Relaxed point defects in C6Hf4Sc4Sn (P2/m)

Each is one defect in a periodic cell, named by the atoms that it adds and removes. Nearby atoms may have rearranged, and its site needn't be the most stable one. Unless it was free, the lattice is the bulk crystal's, which may come from another functional.

One interstitial He atom (C24HeHf16Sc16Sn4), relaxed in r2SCAN with the lattice free:
61
Lattice="-3.856 0 -12.5808 9.5976 6.6336 12.5952 19.1952 0 25.1903" pbc="T T T"
Sc -0.955 1.658 -8.72
Hf 3.829 3.316 -1.3
C 2.868 1.658 0.019
C 5.739 3.317 0.026
Hf 4.778 1.66 1.323
Hf 4.776 4.974 1.323
C 3.807 3.318 2.728
C 6.7 1.663 2.753
C 6.704 4.972 2.761
Sc 8.628 1.654 3.878
Sc 5.699 3.318 3.891
Sc 8.642 4.974 3.876
Sn 4.86 1.585 6.304
Sn 10.515 1.584 6.322
Sc 9.639 3.318 8.738
Sc 6.706 1.653 8.758
Sc 9.647 6.633 8.766
C 8.636 1.663 9.876
C 11.525 3.321 9.909
C 8.631 4.972 9.867
C 11.533 6.633 9.917
Hf 10.555 1.66 11.311
Hf 13.427 3.316 11.295
Hf 10.558 4.974 11.31
Hf 13.426 6.633 11.3
C 12.467 1.658 12.613
C 15.337 3.315 12.621
C 12.466 4.974 12.614
C 15.337 6.633 12.621
Hf 14.374 1.658 13.918
Hf 11.506 3.316 13.934
Hf 14.376 4.972 13.918
Hf 11.507 6.633 13.932
C 13.404 3.314 15.323
C 16.297 4.97 15.348
C 13.403 6.633 15.312
C 16.301 1.66 15.356
Sc 15.296 3.314 16.487
Sc 18.226 4.978 16.473
Sc 15.298 6.633 16.459
Sn 14.457 5.047 18.9
Sn 20.113 5.048 18.917
Sc 19.237 3.314 21.333
Sc 16.283 1.668 21.364
Sc 16.303 4.979 21.353
Sc 19.232 6.633 21.36
C 18.229 1.66 22.462
C 21.122 3.311 22.504
C 18.234 4.97 22.471
C 21.127 6.633 22.507
Hf 20.155 1.658 23.905
Hf 20.153 4.972 23.906
Hf 23.023 6.633 23.891
C 22.064 4.974 25.208
C 24.933 6.633 25.216
Hf 21.103 3.316 26.529
Hf 21.103 6.633 26.524
C 22.997 6.633 27.909
Sc 24.89 6.633 29.059
He 26.902 6.633 32.518
Sc 25.881 4.964 33.959
